Relaxed structures: Fm-3m NbN(100) on Fm-3m NaI(100)

2 cells of NbN(100) on 1 of NaI(100), with [010] along [011]; the film is strained by +2.5% and +2.5% in the plane and −0.6% along its normal. The learned potential PET-MAD placed the film on the substrate, for up to three pairs of terminations. DFT then relaxed up to 6 Å on each side of the interface, with the rest of the substrate held and the rest of the film rigid, and the same atoms of each slab alone.

The interface (6 I, 12 N, 6 Na and 12 Nb atoms), relaxed in r2SCAN+rVV10:
36
Lattice="4.512 0 0 0 4.512 0 0 0 44.8" pbc="T T F"
I 0.006 4.511 7.273
Na 2.263 2.256 7.447
Na 0.012 0.005 10.483
I 2.259 2.257 10.549
I 0 0 13.706
Na 2.256 2.256 13.706
Na 0 0 16.897
I 2.256 2.256 16.897
I 0.036 0.043 20.085
Na 2.293 2.3 20.128
Na 0.136 0.098 23.226
I 2.349 2.346 23.364
N 2.079 0.025 26.432
N 4.37 2.258 26.439
Nb 2.163 2.318 26.662
Nb 4.285 4.475 26.716
N 4.433 0.09 28.729
N 1.957 2.145 28.718
Nb 4.21 2.347 28.687
Nb 2.171 4.393 28.689
N 1.989 0.11 30.865
N 4.441 2.161 30.864
Nb 2.215 2.392 30.868
Nb 4.216 4.389 30.887
N 2.062 2.246 33.024
Nb 4.318 2.246 33.024
Nb 2.062 4.502 33.024
N 4.318 4.502 33.024
N 2.071 0.003 35.175
N 4.327 2.259 35.175
Nb 4.329 0.003 35.33
Nb 2.072 2.259 35.33
Nb 4.324 2.253 37.247
Nb 2.068 4.509 37.247
N 2.07 2.254 37.511
N 4.326 4.51 37.511

The slab of Fm-3m NaI(100) alone (6 I and 6 Na atoms), relaxed in r2SCAN+rVV10:
12
Lattice="4.512 0 0 0 4.512 0 0 0 30.24" pbc="T T F"
I 0.006 4.511 7.093
Na 2.263 2.256 7.266
Na 0.012 0.005 10.302
I 2.259 2.257 10.368
I 0 0 13.525
Na 2.256 2.256 13.525
Na 0 0 16.716
I 2.256 2.256 16.716
I 4.511 0.003 19.873
Na 2.255 2.257 19.935
Na 4.51 0.003 22.975
I 2.253 2.26 23.147

The strained slab of Fm-3m NbN(100) alone (12 N and 12 Nb atoms), relaxed in r2SCAN+rVV10:
24
Lattice="4.512 0 0 0 4.512 0 0 0 25.6" pbc="T T F"
N 4.34 2.374 7.212
N 2.045 0.091 7.269
Nb 4.313 0.171 7.514
Nb 2.153 2.295 7.523
Nb 2.02 0.225 9.54
Nb 4.128 2.245 9.485
N 1.88 2.486 9.526
N 4.287 4.495 9.554
Nb 0 0.186 11.728
Nb 2.028 2.211 11.657
N 4.283 2.409 11.674
N 2.229 4.485 11.692
Nb 1.949 0.085 13.837
N 4.205 0.085 13.837
N 1.949 2.341 13.837
Nb 4.205 2.341 13.837
N 1.958 0.097 15.988
N 4.214 2.353 15.988
Nb 4.215 0.097 16.143
Nb 1.959 2.353 16.143
Nb 1.955 0.092 18.06
Nb 4.211 2.348 18.06
N 4.213 0.093 18.324
N 1.957 2.349 18.324
